Relaxed structures from a DFT study of HfCp(NMe2)3 adsorbed on hydroxylated wurtzite ZnO(10-10), with 3.0 terminal OH, 3.0 bridging OH and 3.0 H2O per nm²

They can include metastable forms and reference structures, such as a clean host or a free molecule. Learned potentials proposed many of the starting structures, and made any amorphous part.

A slab (C11H55HfN3O80Zn64), relaxed in r2SCAN+rVV10 with the first 88 atoms held:
214
Lattice="12.9027 0 0 0 10.3924 0 0 0 38" pbc="T T F"
H 1.854 4.167 5.003
H 8.318 4.17 5.008
H 1.847 9.373 5
H 8.319 9.37 5.009
H 6.069 4.037 5.57
H 12.515 4.037 5.569
H 6.075 9.238 5.571
H 12.517 9.236 5.568
O 1.286 4.003 5.761
O 5.088 4.026 5.765
O 7.744 4.007 5.762
O 11.533 4.026 5.764
O 1.282 9.206 5.76
O 5.092 9.226 5.764
O 7.747 9.205 5.763
O 11.533 9.224 5.76
H 4.942 3.122 6.176
H 11.389 3.121 6.174
H 4.946 8.321 6.171
H 11.388 8.32 6.169
H 1.544 2.453 6.562
H 7.999 2.456 6.565
H 1.546 7.647 6.561
H 8.002 7.651 6.565
O 4.84 1.925 7.349
O 11.291 1.925 7.347
Zn 1.596 5.087 7.326
Zn 8.048 5.091 7.327
O 4.841 7.121 7.347
O 11.292 7.121 7.347
Zn 1.595 10.286 7.326
Zn 8.048 10.287 7.33
Zn 4.858 0.016 7.388
Zn 11.307 0.016 7.384
O 1.598 1.899 7.387
O 8.049 1.902 7.389
Zn 4.857 5.213 7.388
Zn 11.308 5.212 7.388
O 1.599 7.095 7.386
O 8.051 7.097 7.39
Zn 3.285 2.573 8.286
Zn 6.37 2.577 8.334
Zn 9.738 2.574 8.288
Zn 12.822 2.575 8.333
O 3.223 4.545 8.29
O 9.675 4.546 8.292
Zn 3.287 7.769 8.285
Zn 6.372 7.772 8.333
Zn 9.739 7.77 8.288
Zn 12.823 7.772 8.332
O 3.223 9.742 8.289
O 9.676 9.742 8.292
O 0.008 4.541 8.365
O 6.46 4.542 8.366
O 0.007 9.737 8.365
O 6.46 9.737 8.367
O 3.217 1.942 10.145
O 9.669 1.943 10.146
O 3.217 7.139 10.144
O 9.669 7.139 10.147
O 0 1.941 10.18
O 6.451 1.942 10.181
Zn 0.002 5.164 10.217
Zn 3.221 5.161 10.169
Zn 6.453 5.164 10.218
Zn 9.673 5.161 10.171
O 0 7.138 10.18
O 6.451 7.138 10.181
Zn 0.001 10.359 10.217
Zn 3.221 10.357 10.169
Zn 6.452 10.36 10.218
Zn 9.673 10.357 10.171
Zn 1.617 2.58 11.08
Zn 4.825 2.575 11.082
Zn 8.068 2.58 11.08
Zn 11.278 2.576 11.082
O 1.624 4.546 11.136
O 4.824 4.545 11.131
O 8.075 4.546 11.136
O 11.277 4.545 11.132
Zn 1.617 7.777 11.079
Zn 4.826 7.771 11.081
Zn 8.068 7.777 11.08
Zn 11.279 7.772 11.082
O 1.623 9.742 11.136
O 4.824 9.74 11.131
O 8.075 9.743 11.136
O 11.276 9.74 11.132
O 8.048 7.156 12.95
O 1.601 1.964 12.955
O 4.843 1.96 12.958
O 8.049 1.964 12.953
O 11.297 1.961 12.958
Zn 1.608 5.19 12.989
Zn 4.842 5.182 12.985
Zn 8.058 5.187 12.991
Zn 11.293 5.182 12.985
O 1.595 7.159 12.951
O 4.842 7.154 12.955
O 11.294 7.154 12.953
Zn 1.607 10.388 12.988
Zn 4.842 10.38 12.982
Zn 8.06 10.387 12.989
Zn 11.296 10.382 12.982
Zn 0 2.58 13.921
Zn 3.22 2.584 13.88
Zn 6.45 2.58 13.919
Zn 9.67 2.583 13.877
O 0.004 4.558 13.93
O 3.221 4.556 13.906
O 6.451 4.558 13.933
O 9.673 4.555 13.902
Zn 3.216 7.779 13.869
Zn 6.451 7.774 13.913
Zn 9.668 7.779 13.872
Zn 12.896 7.777 13.913
O 0.004 9.755 13.928
O 3.221 9.752 13.9
O 6.453 9.752 13.923
O 9.676 9.752 13.895
Zn 3.301 0.002 15.741
O 3.219 1.966 15.732
O 9.665 1.958 15.724
O 3.205 7.15 15.717
O 9.66 7.155 15.715
Zn 9.76 10.386 15.739
O 0.002 1.965 15.8
O 6.449 1.964 15.797
Zn 3.301 5.184 15.752
Zn 6.386 5.182 15.797
Zn 9.749 5.19 15.751
Zn 12.829 5.187 15.788
O 6.444 7.156 15.788
O 12.888 7.16 15.79
Zn 6.39 10.384 15.78
Zn 12.834 10.384 15.787
Zn 4.825 2.631 16.717
Zn 11.267 2.631 16.703
O 1.617 4.514 16.7
O 8.073 4.512 16.69
O 11.283 4.538 16.734
Zn 1.614 7.71 16.736
Zn 4.814 7.824 16.675
Zn 11.255 7.824 16.704
O 1.624 9.717 16.688
O 4.833 9.732 16.722
O 8.079 9.706 16.666
O 11.287 9.735 16.734
Zn 1.627 2.504 16.771
Zn 8.077 2.513 16.766
O 4.829 4.544 16.75
Zn 8.072 7.697 16.767
H 1.655 5.064 17.523
H 8.122 5.091 17.508
H 1.677 10.266 17.515
H 8.132 10.271 17.485
H 4.745 0.501 17.869
H 11.186 0.537 17.91
H 11.167 5.743 17.923
H 4.713 5.759 17.938
O 1.953 1.423 18.336
O 4.618 1.398 18.312
O 8.383 1.401 18.312
O 11.039 1.44 18.323
O 8.365 6.576 18.296
O 10.996 6.644 18.324
O 1.892 6.655 18.329
O 4.54 6.67 18.32
H 3.64 1.423 18.519
H 10.058 1.447 18.517
H 9.999 6.637 18.483
H 3.553 6.673 18.495
H 6.367 4.108 18.885
H 7.793 1.54 19.058
H 1.378 1.578 19.09
H 7.818 6.787 19.08
H 1.29 6.854 19.051
H 7.431 9.121 19.125
H 5.729 8.704 19.345
H 3.903 3.871 19.409
C 6.664 8.88 19.875
C 6.544 4.155 19.973
H 7.434 4.772 20.138
H 6.785 3.134 20.312
H 3.681 8.618 20.295
H 9.113 8.15 20.352
C 4.241 3.831 20.46
H 6.543 9.787 20.493
H 4.477 2.779 20.671
N 5.392 4.676 20.683
H 2.624 6.2 20.712
N 7.062 7.721 20.659
H 3.406 4.124 21.095
C 8.411 7.94 21.172
C 3.723 8.06 21.218
C 3.154 6.789 21.444
Hf 5.685 6.462 21.624
H 8.769 7.062 21.708
H 8.456 8.804 21.855
C 4.374 8.466 22.409
H 4.915 9.39 22.551
H 6.783 3.738 22.788
C 3.445 6.405 22.774
N 6.889 5.802 23.123
H 3.164 5.476 23.247
C 4.195 7.445 23.373
C 7.182 4.441 23.519
H 8.267 4.276 23.604
H 7.166 7.775 23.81
C 7.394 6.745 24.099
H 8.487 6.673 24.201
H 4.575 7.449 24.383
H 6.743 4.2 24.5
H 6.962 6.572 25.098

A slab (C11H55HfN3O80Zn64), relaxed in r2SCAN+rVV10 with the first 88 atoms held:
214
Lattice="12.9027 0 0 0 10.3924 0 0 0 38" pbc="T T F"
H 1.854 4.167 5.003
H 8.318 4.17 5.008
H 1.847 9.373 5
H 8.319 9.37 5.009
H 6.069 4.037 5.57
H 12.515 4.037 5.569
H 6.075 9.238 5.571
H 12.517 9.236 5.568
O 1.286 4.003 5.761
O 5.088 4.026 5.765
O 7.744 4.007 5.762
O 11.533 4.026 5.764
O 1.282 9.206 5.76
O 5.092 9.226 5.764
O 7.747 9.205 5.763
O 11.533 9.224 5.76
H 4.942 3.122 6.176
H 11.389 3.121 6.174
H 4.946 8.321 6.171
H 11.388 8.32 6.169
H 1.544 2.453 6.562
H 7.999 2.456 6.565
H 1.546 7.647 6.561
H 8.002 7.651 6.565
O 4.84 1.925 7.349
O 11.291 1.925 7.347
Zn 1.596 5.087 7.326
Zn 8.048 5.091 7.327
O 4.841 7.121 7.347
O 11.292 7.121 7.347
Zn 1.595 10.286 7.326
Zn 8.048 10.287 7.33
Zn 4.858 0.016 7.388
Zn 11.307 0.016 7.384
O 1.598 1.899 7.387
O 8.049 1.902 7.389
Zn 4.857 5.213 7.388
Zn 11.308 5.212 7.388
O 1.599 7.095 7.386
O 8.051 7.097 7.39
Zn 3.285 2.573 8.286
Zn 6.37 2.577 8.334
Zn 9.738 2.574 8.288
Zn 12.822 2.575 8.333
O 3.223 4.545 8.29
O 9.675 4.546 8.292
Zn 3.287 7.769 8.285
Zn 6.372 7.772 8.333
Zn 9.739 7.77 8.288
Zn 12.823 7.772 8.332
O 3.223 9.742 8.289
O 9.676 9.742 8.292
O 0.008 4.541 8.365
O 6.46 4.542 8.366
O 0.007 9.737 8.365
O 6.46 9.737 8.367
O 3.217 1.942 10.145
O 9.669 1.943 10.146
O 3.217 7.139 10.144
O 9.669 7.139 10.147
O 0 1.941 10.18
O 6.451 1.942 10.181
Zn 0.002 5.164 10.217
Zn 3.221 5.161 10.169
Zn 6.453 5.164 10.218
Zn 9.673 5.161 10.171
O 0 7.138 10.18
O 6.451 7.138 10.181
Zn 0.001 10.359 10.217
Zn 3.221 10.357 10.169
Zn 6.452 10.36 10.218
Zn 9.673 10.357 10.171
Zn 1.617 2.58 11.08
Zn 4.825 2.575 11.082
Zn 8.068 2.58 11.08
Zn 11.278 2.576 11.082
O 1.624 4.546 11.136
O 4.824 4.545 11.131
O 8.075 4.546 11.136
O 11.277 4.545 11.132
Zn 1.617 7.777 11.079
Zn 4.826 7.771 11.081
Zn 8.068 7.777 11.08
Zn 11.279 7.772 11.082
O 1.623 9.742 11.136
O 4.824 9.74 11.131
O 8.075 9.743 11.136
O 11.276 9.74 11.132
O 1.601 1.963 12.95
O 8.044 1.96 12.95
O 4.843 1.959 12.957
O 11.295 1.957 12.951
Zn 1.61 5.191 12.988
Zn 4.843 5.183 12.984
Zn 8.056 5.191 12.989
Zn 11.292 5.186 12.983
O 1.599 7.16 12.953
O 4.844 7.155 12.957
O 8.047 7.16 12.955
O 11.292 7.157 12.959
Zn 1.609 10.387 12.987
Zn 4.844 10.379 12.984
Zn 8.058 10.383 12.992
Zn 11.289 10.377 12.985
Zn 3.218 2.585 13.875
Zn 6.449 2.577 13.921
Zn 9.667 2.584 13.863
Zn 12.901 2.582 13.905
O 0.002 4.56 13.925
O 3.222 4.558 13.905
O 6.453 4.556 13.932
O 9.671 4.557 13.899
Zn 3.219 7.777 13.878
Zn 6.448 7.776 13.922
Zn 9.667 7.778 13.882
Zn 12.9 7.776 13.916
O 9.671 9.749 13.904
O 0.004 9.752 13.921
O 3.222 9.75 13.9
O 6.452 9.754 13.934
O 3.208 1.959 15.722
O 9.665 1.959 15.703
Zn 9.746 5.187 15.744
O 3.214 7.158 15.728
O 9.659 7.152 15.732
Zn 3.297 10.386 15.742
O 6.446 1.963 15.799
O 12.899 1.964 15.778
Zn 3.302 5.194 15.751
Zn 6.383 5.185 15.791
Zn 12.835 5.191 15.783
O 6.444 7.158 15.8
O 12.896 7.162 15.795
Zn 6.389 10.38 15.798
Zn 9.748 10.387 15.753
Zn 12.836 10.384 15.776
Zn 1.614 2.511 16.748
Zn 4.814 2.633 16.7
Zn 11.265 2.638 16.678
O 1.618 4.518 16.691
O 4.832 4.54 16.74
O 8.07 4.507 16.695
O 11.283 4.547 16.729
Zn 4.816 7.831 16.713
Zn 11.263 7.826 16.706
O 1.618 9.71 16.688
O 4.827 9.741 16.738
O 8.07 9.699 16.698
O 11.29 9.733 16.723
Zn 8.079 2.502 16.762
Zn 1.621 7.704 16.762
Zn 8.071 7.697 16.77
H 1.667 5.071 17.516
H 8.122 5.066 17.517
H 1.658 10.265 17.512
H 8.137 10.285 17.511
H 4.678 0.531 17.874
H 11.228 0.56 17.885
H 4.731 5.734 17.914
H 11.178 5.722 17.896
O 1.894 1.428 18.321
O 4.527 1.432 18.303
O 8.435 1.364 18.261
O 11.059 1.459 18.293
O 1.927 6.622 18.328
O 4.59 6.637 18.329
O 8.364 6.606 18.339
O 11.037 6.622 18.324
H 10.057 1.433 18.443
H 3.54 1.448 18.486
H 10.061 6.633 18.532
H 3.61 6.653 18.528
H 1.315 1.595 19.069
H 8.082 1.625 19.136
H 7.745 6.723 19.067
H 1.351 6.787 19.08
H 7.526 8.969 19.395
H 11.271 9.499 19.516
H 6.641 3.526 19.583
H 9.068 3.754 19.654
H 9.7 8.749 19.792
H 5.677 0.416 19.963
C 10.559 9.193 20.295
C 7.149 9.197 20.382
C 6.693 3.155 20.622
C 9.066 3.327 20.671
C 6.176 10.175 20.68
H 11.965 1.003 20.816
H 5.823 2.52 20.786
H 10.013 2.797 20.797
N 7.929 2.439 20.874
H 11.053 8.402 20.881
N 10.175 10.315 21.129
H 6.603 4.036 21.275
H 9.048 4.171 21.376
C 11.378 0.568 21.638
C 7.568 8.602 21.598
Hf 8.341 0.605 21.744
H 8.321 7.835 21.706
C 5.993 10.192 22.081
H 12.022 10.237 22.161
H 11.131 1.364 22.343
H 5.327 0.452 22.628
C 6.851 9.218 22.651
H 7.881 3.136 23.54
N 8.803 1.258 23.618
H 6.949 8.996 23.703
H 9.794 9.848 24.052
C 8.359 2.473 24.263
C 9.454 0.366 24.555
H 9.202 3.015 24.717
H 10.338 0.838 25.01
H 7.637 2.272 25.07
H 8.785 0.068 25.378

A slab (C11H55HfN3O80Zn64), relaxed in r2SCAN+rVV10 with the first 88 atoms held:
214
Lattice="12.9027 0 0 0 10.3924 0 0 0 38" pbc="T T F"
H 1.854 4.167 5.003
H 8.318 4.17 5.008
H 1.847 9.373 5
H 8.319 9.37 5.009
H 6.069 4.037 5.57
H 12.515 4.037 5.569
H 6.075 9.238 5.571
H 12.517 9.236 5.568
O 1.286 4.003 5.761
O 5.088 4.026 5.765
O 7.744 4.007 5.762
O 11.533 4.026 5.764
O 1.282 9.206 5.76
O 5.092 9.226 5.764
O 7.747 9.205 5.763
O 11.533 9.224 5.76
H 4.942 3.122 6.176
H 11.389 3.121 6.174
H 4.946 8.321 6.171
H 11.388 8.32 6.169
H 1.544 2.453 6.562
H 7.999 2.456 6.565
H 1.546 7.647 6.561
H 8.002 7.651 6.565
O 4.84 1.925 7.349
O 11.291 1.925 7.347
Zn 1.596 5.087 7.326
Zn 8.048 5.091 7.327
O 4.841 7.121 7.347
O 11.292 7.121 7.347
Zn 1.595 10.286 7.326
Zn 8.048 10.287 7.33
Zn 4.858 0.016 7.388
Zn 11.307 0.016 7.384
O 1.598 1.899 7.387
O 8.049 1.902 7.389
Zn 4.857 5.213 7.388
Zn 11.308 5.212 7.388
O 1.599 7.095 7.386
O 8.051 7.097 7.39
Zn 3.285 2.573 8.286
Zn 6.37 2.577 8.334
Zn 9.738 2.574 8.288
Zn 12.822 2.575 8.333
O 3.223 4.545 8.29
O 9.675 4.546 8.292
Zn 3.287 7.769 8.285
Zn 6.372 7.772 8.333
Zn 9.739 7.77 8.288
Zn 12.823 7.772 8.332
O 3.223 9.742 8.289
O 9.676 9.742 8.292
O 0.008 4.541 8.365
O 6.46 4.542 8.366
O 0.007 9.737 8.365
O 6.46 9.737 8.367
O 3.217 1.942 10.145
O 9.669 1.943 10.146
O 3.217 7.139 10.144
O 9.669 7.139 10.147
O 0 1.941 10.18
O 6.451 1.942 10.181
Zn 0.002 5.164 10.217
Zn 3.221 5.161 10.169
Zn 6.453 5.164 10.218
Zn 9.673 5.161 10.171
O 0 7.138 10.18
O 6.451 7.138 10.181
Zn 0.001 10.359 10.217
Zn 3.221 10.357 10.169
Zn 6.452 10.36 10.218
Zn 9.673 10.357 10.171
Zn 1.617 2.58 11.08
Zn 4.825 2.575 11.082
Zn 8.068 2.58 11.08
Zn 11.278 2.576 11.082
O 1.624 4.546 11.136
O 4.824 4.545 11.131
O 8.075 4.546 11.136
O 11.277 4.545 11.132
Zn 1.617 7.777 11.079
Zn 4.826 7.771 11.081
Zn 8.068 7.777 11.08
Zn 11.279 7.772 11.082
O 1.623 9.742 11.136
O 4.824 9.74 11.131
O 8.075 9.743 11.136
O 11.276 9.74 11.132
O 8.051 1.962 12.949
O 1.594 1.961 12.95
O 4.842 1.957 12.951
O 11.297 1.959 12.957
Zn 1.605 5.191 12.989
Zn 4.839 5.185 12.983
Zn 8.059 5.191 12.988
Zn 11.295 5.183 12.985
O 1.595 7.16 12.954
O 4.838 7.157 12.957
O 8.049 7.159 12.953
O 11.296 7.156 12.958
Zn 1.607 10.384 12.991
Zn 4.836 10.377 12.985
Zn 8.058 10.386 12.988
Zn 11.295 10.379 12.985
Zn -0.001 2.577 13.923
Zn 3.216 2.585 13.866
Zn 6.449 2.581 13.905
Zn 9.67 2.583 13.871
O 0.002 4.556 13.932
O 3.22 4.558 13.901
O 6.452 4.558 13.924
O 9.673 4.556 13.901
Zn 3.213 7.779 13.882
Zn 6.447 7.776 13.914
Zn 9.669 7.778 13.876
Zn 12.9 7.777 13.923
O 9.672 9.75 13.898
O 0.002 9.755 13.936
O 3.219 9.75 13.908
O 6.451 9.752 13.923
O 3.216 1.96 15.706
O 9.659 1.96 15.719
Zn 3.295 5.19 15.747
Zn 9.75 5.189 15.747
O 3.202 7.155 15.731
O 9.66 7.153 15.725
Zn 9.745 10.387 15.741
O 0 1.962 15.803
O 6.448 1.961 15.777
Zn 6.382 5.189 15.782
Zn 12.835 5.185 15.791
O 6.443 7.16 15.792
O 12.895 7.159 15.801
Zn 3.298 10.389 15.755
Zn 6.378 10.381 15.78
Zn 12.835 10.381 15.799
Zn 8.067 2.508 16.747
Zn 4.819 2.639 16.68
Zn 11.266 2.632 16.7
O 1.619 4.511 16.696
O 4.831 4.547 16.731
O 8.068 4.515 16.69
O 11.281 4.54 16.735
Zn 4.811 7.823 16.701
Zn 11.262 7.822 16.708
O 1.618 9.709 16.703
O 4.833 9.73 16.733
O 8.066 9.708 16.686
O 11.273 9.733 16.728
Zn 1.631 2.502 16.767
Zn 1.615 7.703 16.774
Zn 8.07 7.703 16.759
H 1.67 5.066 17.52
H 8.116 5.069 17.514
H 1.672 10.263 17.528
H 8.109 10.262 17.51
H 11.143 0.54 17.894
H 4.778 0.558 17.9
H 4.728 5.733 17.909
H 11.172 5.723 17.906
O 2.016 1.407 18.295
O 8.348 1.423 18.318
O 10.98 1.442 18.3
O 4.601 1.46 18.296
O 1.924 6.614 18.338
O 4.584 6.634 18.328
O 8.372 6.621 18.326
O 11.028 6.625 18.324
H 3.586 1.449 18.415
H 9.992 1.452 18.478
H 3.604 6.644 18.529
H 10.045 6.641 18.517
H 12.347 9.277 19.033
H 7.774 1.589 19.07
H 1.327 6.755 19.078
H 7.797 6.788 19.077
H 1.668 1.716 19.155
H 0.153 3.533 19.259
H 2.564 3.945 19.635
H 1.075 8.985 19.652
C 0.028 9.071 19.944
H 3.224 9.508 19.903
C 0.065 3.217 20.314
H 12.588 8.09 20.316
H 10.719 0.023 20.41
H 12.179 2.465 20.355
H 4.292 1.404 20.724
C 2.365 3.696 20.692
N 1.327 2.692 20.823
H 12.645 4.102 20.883
C 3.234 9.862 20.925
N 12.747 10.113 20.933
H 3.301 3.364 21.139
H 2.071 4.634 21.185
C 11.338 10.198 21.291
C 3.8 0.688 21.362
H 10.98 9.248 21.717
Hf 1.276 0.883 21.824
H 11.171 0.595 22.025
H 2.184 8.246 22.045
C 2.697 9.197 22.052
C 3.616 0.78 22.76
C 2.934 10.007 23.189
H 0.458 3.549 23.305
H 3.926 1.6 23.393
N 0.278 1.472 23.493
C 0.099 2.806 24.019
H 12.833 9.852 24
H 11.941 3.014 24.225
H 2.641 9.782 24.204
C 12.71 0.464 24.419
H 11.639 0.591 24.64
H 0.643 2.951 24.965
H 0.346 0.497 25.379

A slab (C11H55HfN3O80Zn64), relaxed in r2SCAN+rVV10 with the first 88 atoms held:
214
Lattice="12.9027 0 0 0 10.3924 0 0 0 38" pbc="T T F"
H 1.854 4.167 5.003
H 8.318 4.17 5.008
H 1.847 9.373 5
H 8.319 9.37 5.009
H 6.069 4.037 5.57
H 12.515 4.037 5.569
H 6.075 9.238 5.571
H 12.517 9.236 5.568
O 1.286 4.003 5.761
O 5.088 4.026 5.765
O 7.744 4.007 5.762
O 11.533 4.026 5.764
O 1.282 9.206 5.76
O 5.092 9.226 5.764
O 7.747 9.205 5.763
O 11.533 9.224 5.76
H 4.942 3.122 6.176
H 11.389 3.121 6.174
H 4.946 8.321 6.171
H 11.388 8.32 6.169
H 1.544 2.453 6.562
H 7.999 2.456 6.565
H 1.546 7.647 6.561
H 8.002 7.651 6.565
O 4.84 1.925 7.349
O 11.291 1.925 7.347
Zn 1.596 5.087 7.326
Zn 8.048 5.091 7.327
O 4.841 7.121 7.347
O 11.292 7.121 7.347
Zn 1.595 10.286 7.326
Zn 8.048 10.287 7.33
Zn 4.858 0.016 7.388
Zn 11.307 0.016 7.384
O 1.598 1.899 7.387
O 8.049 1.902 7.389
Zn 4.857 5.213 7.388
Zn 11.308 5.212 7.388
O 1.599 7.095 7.386
O 8.051 7.097 7.39
Zn 3.285 2.573 8.286
Zn 6.37 2.577 8.334
Zn 9.738 2.574 8.288
Zn 12.822 2.575 8.333
O 3.223 4.545 8.29
O 9.675 4.546 8.292
Zn 3.287 7.769 8.285
Zn 6.372 7.772 8.333
Zn 9.739 7.77 8.288
Zn 12.823 7.772 8.332
O 3.223 9.742 8.289
O 9.676 9.742 8.292
O 0.008 4.541 8.365
O 6.46 4.542 8.366
O 0.007 9.737 8.365
O 6.46 9.737 8.367
O 3.217 1.942 10.145
O 9.669 1.943 10.146
O 3.217 7.139 10.144
O 9.669 7.139 10.147
O 0 1.941 10.18
O 6.451 1.942 10.181
Zn 0.002 5.164 10.217
Zn 3.221 5.161 10.169
Zn 6.453 5.164 10.218
Zn 9.673 5.161 10.171
O 0 7.138 10.18
O 6.451 7.138 10.181
Zn 0.001 10.359 10.217
Zn 3.221 10.357 10.169
Zn 6.452 10.36 10.218
Zn 9.673 10.357 10.171
Zn 1.617 2.58 11.08
Zn 4.825 2.575 11.082
Zn 8.068 2.58 11.08
Zn 11.278 2.576 11.082
O 1.624 4.546 11.136
O 4.824 4.545 11.131
O 8.075 4.546 11.136
O 11.277 4.545 11.132
Zn 1.617 7.777 11.079
Zn 4.826 7.771 11.081
Zn 8.068 7.777 11.08
Zn 11.279 7.772 11.082
O 1.623 9.742 11.136
O 4.824 9.74 11.131
O 8.075 9.743 11.136
O 11.276 9.74 11.132
O 1.602 1.962 12.952
O 4.838 1.959 12.957
O 8.05 1.962 12.952
O 11.293 1.96 12.955
Zn 1.609 5.192 12.989
Zn 4.834 5.186 12.984
Zn 8.062 5.194 12.983
Zn 11.291 5.187 12.98
O 1.607 7.162 12.956
O 4.829 7.16 12.963
O 8.044 7.162 12.951
O 11.29 7.158 12.953
Zn 1.614 10.385 12.99
Zn 4.833 10.378 12.985
Zn 8.058 10.387 12.989
Zn 11.29 10.381 12.983
Zn 3.217 2.593 13.879
Zn 6.448 2.578 13.911
Zn 9.669 2.583 13.875
Zn 12.901 2.577 13.912
O -0.001 4.553 13.914
O 3.22 4.567 13.915
O 6.455 4.555 13.909
O 9.672 4.556 13.899
Zn 0 7.784 13.904
Zn 3.213 7.77 13.915
Zn 6.441 7.783 13.91
Zn 9.665 7.783 13.871
O 3.221 9.745 13.913
O 0.002 9.761 13.924
O 6.45 9.76 13.927
O 9.671 9.756 13.906
O 3.209 1.958 15.723
O 9.665 1.965 15.726
Zn 9.751 5.192 15.74
O 9.654 7.157 15.717
Zn 9.75 0 15.751
O 6.452 1.96 15.789
O 12.896 1.961 15.789
Zn 3.284 5.195 15.773
Zn 6.399 5.203 15.755
Zn 12.833 5.197 15.765
O 3.203 7.164 15.784
O 6.436 7.173 15.782
O 12.887 7.169 15.769
Zn 3.295 10.385 15.756
Zn 6.382 10.38 15.788
Zn 12.836 10.381 15.785
Zn 1.618 2.533 16.75
Zn 4.818 2.628 16.684
Zn 11.271 2.637 16.696
O 1.606 4.523 16.678
O 4.851 4.537 16.695
O 8.07 4.519 16.683
O 11.285 4.549 16.731
Zn 4.81 7.839 16.743
Zn 11.263 7.836 16.672
O 1.616 9.697 16.695
O 8.07 9.711 16.695
O 11.283 9.744 16.739
Zn 8.073 2.512 16.758
Zn 1.603 7.678 16.814
Zn 8.061 7.7 16.753
O 4.831 9.748 16.75
H 1.569 5.133 17.492
H 8.124 5.081 17.502
H 1.664 10.264 17.508
H 8.12 10.263 17.519
H 4.904 5.686 17.809
H 11.19 0.55 17.913
H 4.729 0.552 17.91
H 11.171 5.725 17.863
O 8.387 1.437 18.327
O 1.936 1.461 18.316
O 4.588 1.457 18.323
O 11.047 1.454 18.327
O 1.515 6.499 18.338
O 4.921 6.579 18.285
O 8.396 6.621 18.318
O 11.037 6.63 18.294
H 3.603 1.48 18.509
H 10.065 1.468 18.52
H 10.054 6.649 18.499
H 0.644 6.598 18.741
H 3.018 9.072 18.881
H 7.773 6.744 19.04
H 1.344 1.593 19.061
H 7.816 1.604 19.081
H 4.333 6.448 19.095
H 4.331 4.067 19.194
H 0.465 9.38 19.213
H 2.599 4.366 19.346
C 3.533 4.325 19.904
C 3.054 9.089 19.984
H 0.436 4.404 20.095
H 3.939 8.512 20.285
C 0.692 9.355 20.293
H 3.237 10.131 20.287
H 5.892 5.318 20.386
H 12.032 6.707 20.426
H 0.833 0.007 20.612
H 3.476 3.494 20.624
N 3.803 5.604 20.558
N 1.851 8.555 20.592
H 12.713 8.97 20.804
C 0.41 4.989 21.004
C 5.137 5.545 21.152
C 12.628 6.21 21.178
Hf 2.228 6.744 21.423
H 5.394 6.496 21.619
H 5.215 4.757 21.916
C 1.059 4.67 22.222
H 1.671 3.799 22.407
C 12.849 6.649 22.504
H 3.03 9.508 22.723
H 12.47 7.559 22.946
N 3.316 7.451 22.994
C 0.761 5.694 23.153
C 3.455 8.818 23.451
H 4.513 9.08 23.605
H 3.727 5.493 23.657
C 3.853 6.532 23.975
H 4.93 6.694 24.134
H 1.111 5.748 24.172
H 2.943 8.978 24.413
H 3.361 6.645 24.954
